Relaxed point defects in CaBe2N2 (P4/mbm)

Each is one defect in a periodic cell, named by the atoms that it adds and removes. Nearby atoms may have rearranged, and its site needn't be the most stable one. Unless it was free, the lattice is the bulk crystal's, which may come from another functional.

One N vacancy (Be32Ca16N31), relaxed in r2SCAN:
79
Lattice="5.5138 5.5138 -7.0808 5.5138 -5.5138 -7.0808 -5.5138 -5.5138 -7.0808" pbc="T T T"
Ca 2.749 -2.765 -17.683
Be 6.204 -2.067 -15.956
N 1.813 -6.457 -15.875
Be 3.447 -6.215 -15.907
Be 2.056 -4.824 -15.907
N 3.689 -4.581 -15.922
N 6.448 -3.703 -15.937
Be 4.813 -3.458 -15.926
N 4.568 -1.823 -15.937
Ca 2.749 -2.749 -14.182
Ca 8.257 -2.751 -14.145
Ca 5.52 -0.014 -14.145
N 1.026 -9.104 -12.391
Be -0.636 -8.907 -12.391
Be 0.766 -7.504 -12.391
N -0.834 -7.244 -12.391
Be 3.488 -6.212 -12.391
Be 2.059 -4.783 -12.391
N 3.652 -4.619 -12.391
N 0.918 -3.721 -12.391
N 6.422 -3.718 -12.391
Be 4.799 -3.472 -12.391
Be -0.714 -3.448 -12.391
Be 0.686 -2.055 -12.391
Be 6.197 -2.074 -12.391
N -0.939 -1.815 -12.391
N 4.553 -1.848 -12.391
N 1.796 -0.916 -12.391
N 7.336 -0.934 -12.391
Be 3.443 -0.712 -12.391
Be 8.98 -0.679 -12.391
Be 2.081 0.716 -12.391
Be 7.592 0.71 -12.391
N 3.717 0.91 -12.391
N 9.249 0.979 -12.391
Ca 8.257 -2.751 -10.638
Ca 2.749 -2.749 -10.601
Ca -0.008 -0.008 -10.602
Ca 5.52 -0.014 -10.638
Ca -0.079 -5.468 -10.546
Ca 2.802 2.678 -10.546
N -3.7 -6.457 -8.851
N 1.813 -6.457 -8.908
Be 3.447 -6.215 -8.876
Be -3.461 -4.827 -8.87
Be 2.056 -4.824 -8.876
N -1.822 -4.579 -8.851
N 3.689 -4.581 -8.861
N 0.933 -3.698 -8.862
Be -0.695 -3.452 -8.851
Be 4.813 -3.458 -8.857
Be 0.691 -2.066 -8.851
N 1.814 -0.943 -8.851
Be 3.443 -0.704 -8.87
N 3.692 0.935 -8.851
Be 4.819 2.062 -8.851
Be 6.205 3.448 -8.851
N 4.572 3.69 -8.862
Be -2.07 -6.218 -8.832
N 6.448 -3.703 -8.846
Be 6.204 -2.067 -8.826
N -0.941 -1.824 -8.84
N 4.568 -1.823 -8.846
Be 2.053 0.686 -8.832
N 6.447 1.815 -8.84
Ca -2.711 -2.836 -7.156
Ca 5.435 0.045 -7.156
Ca 2.749 -2.765 -7.1
Ca 0.008 -0.008 -7.101
N 0.941 -3.696 -5.311
Be -0.691 -3.47 -5.311
Be 0.702 -2.071 -5.311
N -0.964 -1.839 -5.311
N 1.841 -0.96 -5.311
Be 3.473 -0.676 -5.311
Be 2.045 0.686 -5.311
N 3.667 0.96 -5.311
Ca 0.008 -0.008 -3.52
Ca -0.008 -0.008 -0.019
